Relaxed crystal structures

K4BaTeBr4 (I4/m), relaxed in HSE06:
{"group": "I4/m", "cell": {"a": 10.746, "c": 6.791}, "sites": [["Ba", "2a", 0, 0, 0], ["Te", "2b", 0, 0, 0.5], ["K", "8h", 0.1992, 0.4003, 0], ["Br", "8h", 0.2946, 0.0934, 0]]}

K8SiTe3F6 (Pm-3m), relaxed in HSE06:
{"group": "Pm-3m", "cell": {"a": 8.179}, "sites": [["Si", "1a", 0, 0, 0], ["F", "6e", 0.2071, 0, 0], ["Te", "3c", 0, 0.5, 0.5], ["K", "8g", 0.2496, 0.2496, 0.2496]]}

K12SiTe3F10 (Im-3m), relaxed in HSE06:
{"group": "Im-3m", "cell": {"a": 10.687}, "sites": [["K", "24h", 0, 0.2528, 0.2528], ["Si", "2a", 0, 0, 0], ["Te", "6b", 0, 0.5, 0.5], ["F", "8c", 0.25, 0.25, 0.25], ["F", "12e", 0.1582, 0, 0]]}

Rb12SiTe3F10 (Im-3m), relaxed in HSE06:
{"group": "Im-3m", "cell": {"a": 11.195}, "sites": [["Rb", "24h", 0, 0.252, 0.252], ["Si", "2a", 0, 0, 0], ["Te", "6b", 0, 0.5, 0.5], ["F", "8c", 0.25, 0.25, 0.25], ["F", "12e", 0.1514, 0, 0]]}

Cs12SiTe3F10 (Im-3m), relaxed in HSE06:
{"group": "Im-3m", "cell": {"a": 11.813}, "sites": [["Cs", "24h", 0, 0.2521, 0.2521], ["Si", "2a", 0, 0, 0], ["Te", "6b", 0, 0.5, 0.5], ["F", "8c", 0.25, 0.25, 0.25], ["F", "12e", 0.1437, 0, 0]]}

Cs8K4SiTe3F10 (I4/mmm), relaxed in HSE06:
{"group": "I4/mmm", "cell": {"a": 11.698, "c": 11.179}, "sites": [["Cs", "16n", 0, 0.2529, 0.2683], ["K", "8h", 0.2312, 0.2312, 0], ["Si", "2a", 0, 0, 0], ["Te", "2b", 0, 0, 0.5], ["Te", "4c", 0, 0.5, 0], ["F", "8f", 0.25, 0.25, 0.25], ["F", "4e", 0, 0, 0.1502], ["F", "8i", 0.1457, 0, 0]]}

Rb3K9SiTe3F10 (R32), relaxed in HSE06:
{"group": "R32", "cell": {"a": 15.337, "c": 9.35}, "sites": [["Si", "3a", 0, 0, 0], ["Te", "9d", 0.5029, 0, 0], ["Rb", "9d", 0.2536, 0, 0], ["K", "9d", 0.7462, 0, 0], ["K", "18f", 0.9198, 0.8325, 0.336], ["F", "3b", 0, 0, 0.5], ["F", "9e", 0.5064, 0, 0.5], ["F", "18f", 0.0524, 0.1038, 0.1049]]}

Cs9AlTe2F8 (P-3m1), relaxed in HSE06:
{"group": "P-3m1", "cell": {"a": 8.243, "c": 10.387}, "sites": [["Al", "1a", 0, 0, 0], ["Cs", "3e", 0.5, 0, 0], ["Cs", "6i", 0.8329, 0.1671, 0.3208], ["Te", "2d", "1/3", "2/3", 0.3654], ["F", "2d", "2/3", "1/3", 0.17], ["F", "6i", 0.1043, 0.8957, 0.102]]}

K12SiTe3F10 (R-3m), relaxed in HSE06:
{"group": "R-3m", "cell": {"a": 7.554, "c": 37.054}, "sites": [["Si", "3a", 0, 0, 0], ["Te", "3b", 0, 0, 0.5], ["Te", "6c", 0, 0, 0.246], ["K", "9e", 0.5, 0, 0], ["K", "9d", 0.5, 0, 0.5], ["K", "18h", 0.4979, 0.5021, 0.2481], ["F", "6c", 0, 0, 0.124], ["F", "6c", 0, 0, 0.3742], ["F", "18h", 0.8944, 0.1056, 0.0263]]}

K12SiTe3F10 (Pmmm), relaxed in HSE06:
{"group": "Pmmm", "cell": {"a": 10.655, "b": 10.78, "c": 5.427}, "sites": [["Si", "1a", 0, 0, 0], ["Te", "1b", 0.5, 0, 0], ["Te", "1e", 0, 0.5, 0], ["Te", "1f", 0.5, 0.5, 0], ["K", "4y", 0.2516, 0.2484, 0], ["K", "2n", 0, 0.3007, 0.5], ["K", "2p", 0.5, 0.2256, 0.5], ["K", "2j", 0.223, 0, 0.5], ["K", "2l", 0.2792, 0.5, 0.5], ["F", "4z", 0.2517, 0.2527, 0.5], ["F", "2i", 0.1588, 0, 0], ["F", "4u", 0, 0.1103, 0.2202]]}

K12SiTe3F10 (Cmmm), relaxed in HSE06:
{"group": "Cmmm", "cell": {"a": 15.167, "b": 15.437, "c": 5.353}, "sites": [["K", "4g", 0.2475, 0, 0], ["K", "4i", 0, 0.272, 0], ["K", "8q", 0.1252, 0.3782, 0.5], ["K", "8q", 0.1295, 0.1346, 0.5], ["Si", "2a", 0, 0, 0], ["Te", "2b", 0.5, 0, 0], ["Te", "4e", 0.25, 0.25, 0], ["F", "4h", 0.2579, 0, 0.5], ["F", "4i", 0, 0.1091, 0], ["F", "4j", 0, 0.2572, 0.5], ["F", "8o", 0.0793, 0, 0.2219]]}
